Relaxed surfaces of ErAl2Ga2 (I4/mmm)

Miller indices refer to the conventional cell with roughly a = 4.2 Å, c = 10.9 Å. A slab's termination, or an adsorbate's site, needn't be the most stable one. Unless it was free, the lattice is the bulk crystal's, which may come from another functional.

A (103) slab (6 Al, 3 Er and 6 Ga atoms), relaxed in RPBE:
15
Lattice="4.1502 0 0 -2.0751 8.43 0 0 0 22.276" pbc="T T F"
Ga 0 7.743 7.664
Al 2.076 1.949 7.881
Ga 0.001 3.362 8.262
Er 2.074 5.599 8.592
Al 0 0.548 9.072
Al 0.002 7.298 10.421
Ga -0.001 4.565 10.591
Er 2.075 2.3 11.138
Ga 0.001 0.036 11.685
Al 2.073 5.733 11.855
Al 0 4.053 13.204
Er 0.001 7.432 13.684
Ga -0.001 1.239 14.015
Al 2.074 2.652 14.395
Ga 2.075 5.288 14.612

A (103) slab with H added as an adsorbate (12 Al, 6 Er, 12 Ga and 1 H atoms), relaxed in RPBE with the first 16 atoms held:
31
Lattice="8.3003 0 0 -2.0751 8.43 0 0 0 22.276" pbc="T T F"
Ga 0 7.743 6.414
Ga 4.15 7.743 6.414
Al 2.076 1.949 6.631
Al 6.226 1.949 6.631
Ga 0.001 3.362 7.012
Ga 4.151 3.362 7.012
Er 2.074 5.599 7.342
Er 6.224 5.599 7.342
Al 0 0.548 7.822
Al 4.15 0.548 7.822
Al 0.002 7.298 9.171
Al 4.152 7.298 9.171
Ga -0.001 4.565 9.341
Ga 4.149 4.565 9.341
Er 2.075 2.3 9.888
Er 6.225 2.3 9.888
Ga 4.148 0.025 10.394
Ga 0.005 0.058 10.397
Al 6.23 5.759 10.54
Al 2.077 5.721 10.604
Al -0.026 4.034 11.978
Al 4.173 4.051 11.98
Er 4.134 7.436 12.408
Er 0.005 7.472 12.424
Ga 4.16 1.278 12.636
Ga -0.016 1.248 12.686
Al 2.068 2.62 13.133
Ga 6.235 5.337 13.217
Ga 2.066 5.272 13.354
Al 6.224 2.618 13.452
H 6.206 2.584 15.061

A (103) slab with H added as an adsorbate (12 Al, 6 Er, 12 Ga and 1 H atoms), relaxed in RPBE with the first 16 atoms held:
31
Lattice="8.3003 0 0 -2.0751 8.43 0 0 0 22.276" pbc="T T F"
Ga 0 7.743 6.414
Ga 4.15 7.743 6.414
Al 2.076 1.949 6.631
Al 6.226 1.949 6.631
Ga 0.001 3.362 7.012
Ga 4.151 3.362 7.012
Er 2.074 5.599 7.342
Er 6.224 5.599 7.342
Al 0 0.548 7.822
Al 4.15 0.548 7.822
Al 0.002 7.298 9.171
Al 4.152 7.298 9.171
Ga -0.001 4.565 9.341
Ga 4.149 4.565 9.341
Er 2.075 2.3 9.888
Er 6.225 2.3 9.888
Ga 4.154 0.012 10.347
Ga -0.003 0.072 10.479
Al 2.08 5.747 10.592
Al 6.227 5.773 10.591
Al -0.015 4.011 11.922
Al 4.165 4.204 11.957
Er 4.057 7.461 12.443
Ga 4.167 1.434 12.486
Er 0.08 7.48 12.453
Ga -0.028 1.188 12.916
Al 2.055 2.639 13.162
Al 6.237 2.719 13.182
Ga 2.038 5.232 13.343
H 2.077 8.129 13.333
Ga 6.254 5.36 13.367

A (103) slab with N added as an adsorbate (12 Al, 6 Er, 12 Ga and 1 N atoms), relaxed in RPBE with the first 16 atoms held:
31
Lattice="8.3003 0 0 -2.0751 8.43 0 0 0 22.276" pbc="T T F"
Ga 0 7.743 6.414
Ga 4.15 7.743 6.414
Al 2.076 1.949 6.631
Al 6.226 1.949 6.631
Ga 0.001 3.362 7.012
Ga 4.151 3.362 7.012
Er 2.074 5.599 7.342
Er 6.224 5.599 7.342
Al 0 0.548 7.822
Al 4.15 0.548 7.822
Al 0.002 7.298 9.171
Al 4.152 7.298 9.171
Ga -0.001 4.565 9.341
Ga 4.149 4.565 9.341
Er 2.075 2.3 9.888
Er 6.225 2.3 9.888
Ga 6.22 8.363 10.389
Ga 4.165 0.037 10.518
Al 6.221 5.649 10.612
Al 2.085 5.753 10.61
Al 4.152 3.961 11.911
Al 0.019 4.163 11.94
Ga 0.037 1.519 12.364
Er -0.286 7.378 12.714
Er 4.401 7.427 12.713
Ga 4.089 1.105 12.947
Al 6.182 2.526 13.149
Al 2.1 2.678 13.216
Ga 2.129 5.32 13.341
Ga 6.207 4.99 13.612
N 6.2 6.866 13.79

A (103) slab with N added as an adsorbate (12 Al, 6 Er, 12 Ga and 1 N atoms), relaxed in RPBE with the first 16 atoms held:
31
Lattice="8.3003 0 0 -2.0751 8.43 0 0 0 22.276" pbc="T T F"
Ga 0 7.743 6.414
Ga 4.15 7.743 6.414
Al 2.076 1.949 6.631
Al 6.226 1.949 6.631
Ga 0.001 3.362 7.012
Ga 4.151 3.362 7.012
Er 2.074 5.599 7.342
Er 6.224 5.599 7.342
Al 0 0.548 7.822
Al 4.15 0.548 7.822
Al 0.002 7.298 9.171
Al 4.152 7.298 9.171
Ga -0.001 4.565 9.341
Ga 4.149 4.565 9.341
Er 2.075 2.3 9.888
Er 6.225 2.3 9.888
Ga 2.093 8.377 10.351
Ga 0.02 0.115 10.623
Al 2.093 5.684 10.608
Al 6.227 5.745 10.612
Al -0.013 4.02 11.917
Al 4.156 4.111 12.009
Ga 4.064 1.448 12.343
Er 0.118 7.397 12.426
Er 4.133 7.654 12.685
Al 1.962 2.596 13.083
Al 6.331 2.462 13.166
Ga 2.071 5.248 13.367
Ga 6.292 5.197 13.351
Ga 0.33 0.665 13.862
N 6.77 0.876 13.998

A (103) slab (12 Al, 6 Er and 12 Ga atoms), relaxed in RPBE with the first 16 atoms held:
30
Lattice="8.3003 0 0 -2.0751 8.43 0 0 0 22.276" pbc="T T F"
Ga 0 7.743 6.414
Ga 4.15 7.743 6.414
Al 2.076 1.949 6.631
Al 6.226 1.949 6.631
Ga 0.001 3.362 7.012
Ga 4.151 3.362 7.012
Er 2.074 5.599 7.342
Er 6.224 5.599 7.342
Al 0 0.548 7.822
Al 4.15 0.548 7.822
Al 0.002 7.298 9.171
Al 4.152 7.298 9.171
Ga -0.001 4.565 9.341
Ga 4.149 4.565 9.341
Er 2.075 2.3 9.888
Er 6.225 2.3 9.888
Ga 0.001 0.026 10.417
Ga 4.152 0.034 10.425
Al 2.081 5.738 10.588
Al 6.228 5.733 10.592
Al 0 4.061 11.95
Al 4.148 4.052 11.944
Er -0.005 7.433 12.42
Er 4.147 7.435 12.425
Ga 0.002 1.257 12.719
Ga 4.149 1.241 12.756
Al 2.076 2.659 13.137
Al 6.222 2.658 13.134
Ga 2.078 5.294 13.342
Ga 6.22 5.292 13.348
